Relaxed structures from a DFT study of the reaction NH2* → NH2(g) (desorption of a radical) at a surface C atom at a step's edge on otherwise H-covered 4H-SiC(0001) with bilayer steps

They can include metastable forms and reference structures, such as a clean host or a free molecule. Learned potentials proposed many of the starting structures, and made any amorphous part.

A slab (C80H65NSi80), relaxed in r2SCAN+rVV10 with the first 96 atoms held:
226
Lattice="12.2996 0 0 0 21.3035 0 0 0 20" pbc="T T F"
H 0 1.775 6
H 3.075 1.775 6
H 6.15 1.775 6
H 9.225 1.775 6
H 1.537 4.438 6
H 4.612 4.438 6
H 7.687 4.438 6
H 10.762 4.438 6
H 0 7.101 6
H 3.075 7.101 6
H 6.15 7.101 6
H 9.225 7.101 6
H 1.537 9.764 6
H 4.612 9.764 6
H 7.687 9.764 6
H 10.762 9.764 6
H 0 12.427 6
H 3.075 12.427 6
H 6.15 12.427 6
H 9.225 12.427 6
H 1.537 15.09 6
H 4.612 15.09 6
H 7.687 15.09 6
H 10.762 15.09 6
H 0 17.753 6
H 3.075 17.753 6
H 6.15 17.753 6
H 9.225 17.753 6
H 1.537 20.416 6
H 4.612 20.416 6
H 7.687 20.416 6
H 10.762 20.416 6
C 0 1.775 7.08
C 3.075 1.775 7.08
C 6.15 1.775 7.08
C 9.225 1.775 7.08
C 1.537 4.438 7.08
C 4.612 4.438 7.08
C 7.687 4.438 7.08
C 10.762 4.438 7.08
C 0 7.101 7.08
C 3.075 7.101 7.08
C 6.15 7.101 7.08
C 9.225 7.101 7.08
C 1.537 9.764 7.08
C 4.612 9.764 7.08
C 7.687 9.764 7.08
C 10.762 9.764 7.08
C 0 12.427 7.08
C 3.075 12.427 7.08
C 6.15 12.427 7.08
C 9.225 12.427 7.08
C 1.537 15.09 7.08
C 4.612 15.09 7.08
C 7.687 15.09 7.08
C 10.762 15.09 7.08
C 0 17.753 7.08
C 3.075 17.753 7.08
C 6.15 17.753 7.08
C 9.225 17.753 7.08
C 1.537 20.416 7.08
C 4.612 20.416 7.08
C 7.687 20.416 7.08
C 10.762 20.416 7.08
Si 0 0 7.707
Si 3.075 0 7.707
Si 6.15 0 7.707
Si 9.225 0 7.707
Si 1.537 2.663 7.707
Si 4.612 2.663 7.707
Si 7.687 2.663 7.707
Si 10.762 2.663 7.707
Si 0 5.326 7.707
Si 3.075 5.326 7.707
Si 6.15 5.326 7.707
Si 9.225 5.326 7.707
Si 1.537 7.989 7.707
Si 4.612 7.989 7.707
Si 7.687 7.989 7.707
Si 10.762 7.989 7.707
Si 0 10.652 7.707
Si 3.075 10.652 7.707
Si 6.15 10.652 7.707
Si 9.225 10.652 7.707
Si 1.537 13.315 7.707
Si 4.612 13.315 7.707
Si 7.687 13.315 7.707
Si 10.762 13.315 7.707
Si 0 15.978 7.707
Si 3.075 15.978 7.707
Si 6.15 15.978 7.707
Si 9.225 15.978 7.707
Si 1.537 18.641 7.707
Si 4.612 18.641 7.707
Si 7.687 18.641 7.707
Si 10.762 18.641 7.707
C 0 0.005 9.545
C 3.075 0.004 9.545
C 6.15 0.004 9.545
C 9.225 0.005 9.545
C 1.537 2.646 9.578
C 4.612 2.645 9.577
C 7.687 2.646 9.578
C 10.762 2.648 9.578
C 0 5.295 9.601
C 3.075 5.293 9.598
C 6.149 5.293 9.599
C 9.224 5.295 9.601
C 1.539 7.968 9.604
C 4.612 7.972 9.611
C 7.686 7.968 9.604
C 10.762 7.967 9.603
C 0.002 10.642 9.612
C 9.224 10.643 9.612
C 3.076 10.652 9.623
C 6.151 10.653 9.621
C 1.528 13.328 9.58
C 4.612 13.325 9.598
C 7.696 13.328 9.582
C 10.762 13.32 9.596
C 3.074 15.995 9.6
C 6.15 15.995 9.6
C 9.226 15.997 9.6
C 12.298 15.997 9.6
C 1.537 18.676 9.649
C 4.612 18.676 9.649
C 7.688 18.676 9.649
C 10.762 18.677 9.649
Si 0 1.754 10.172
Si 3.075 1.753 10.171
Si 6.15 1.753 10.171
Si 9.225 1.754 10.172
Si 1.538 4.397 10.229
Si 4.612 4.395 10.228
Si 7.687 4.397 10.229
Si 10.762 4.398 10.23
Si 0.001 7.064 10.235
Si 3.075 7.061 10.233
Si 6.15 7.061 10.233
Si 9.224 7.064 10.234
Si 10.763 9.742 10.247
Si 0 12.429 10.204
Si 3.06 12.446 10.189
Si 6.164 12.445 10.193
Si 9.224 12.429 10.204
Si 1.534 15.103 10.21
Si 4.612 15.105 10.215
Si 7.69 15.102 10.21
Si 10.762 15.101 10.214
Si -0.001 17.773 10.244
Si 3.074 17.773 10.244
Si 6.15 17.773 10.244
Si 9.225 17.773 10.244
Si 1.541 9.742 10.255
Si 7.685 9.742 10.253
Si 4.615 9.752 10.272
Si 1.537 20.495 10.256
Si 4.612 20.494 10.256
Si 7.688 20.495 10.256
Si 10.762 20.495 10.256
H 0.011 12.469 11.696
H 9.214 12.468 11.696
H 2.974 12.568 11.67
H 6.238 12.561 11.674
H 1.535 15.085 11.7
H 4.612 15.096 11.706
H 7.69 15.086 11.701
H 10.762 15.094 11.704
H 0 17.737 11.736
H 3.075 17.736 11.736
H 6.15 17.737 11.736
H 9.225 17.737 11.736
C -0.001 1.581 12.047
C 3.074 1.58 12.047
C 6.15 1.58 12.047
C 9.225 1.581 12.047
C 1.535 4.283 12.115
C 4.612 4.28 12.115
C 7.689 4.283 12.115
C 10.762 4.288 12.117
C 0 6.986 12.122
C 3.073 6.966 12.114
C 6.151 6.966 12.114
C 9.225 6.985 12.122
C 1.55 9.621 12.133
C 7.677 9.621 12.131
C 10.763 9.63 12.122
C 4.614 9.638 12.183
Si 1.537 0.513 12.346
Si 4.612 0.513 12.346
Si 7.688 0.513 12.346
Si 10.762 0.513 12.346
H 10.763 10.643 12.548
H 1.547 10.631 12.569
H 7.686 10.631 12.566
Si -0.001 3.356 12.718
Si 3.074 3.354 12.718
Si 6.151 3.354 12.718
Si 9.226 3.356 12.718
Si 1.535 6.071 12.732
Si 4.611 6.067 12.731
Si 7.69 6.071 12.732
Si 10.762 6.08 12.735
H 3.848 11.508 12.728
Si 3.078 8.723 12.774
Si 6.149 8.721 12.771
Si 0.002 8.762 12.755
Si 9.224 8.761 12.755
H 5.455 11.424 12.88
N 4.603 10.889 12.992
H 1.536 21.194 13.696
H 4.612 21.194 13.696
H 7.688 21.194 13.696
H 10.762 21.194 13.696
H 0 3.344 14.209
H 3.074 3.343 14.208
H 6.151 3.343 14.208
H 9.225 3.344 14.209
H 1.537 6.081 14.223
H 4.612 6.082 14.222
H 7.687 6.082 14.223
H 10.762 6.087 14.226
H 9.229 8.763 14.245
H 12.296 8.763 14.245
H 3.072 8.72 14.261
H 6.158 8.727 14.258
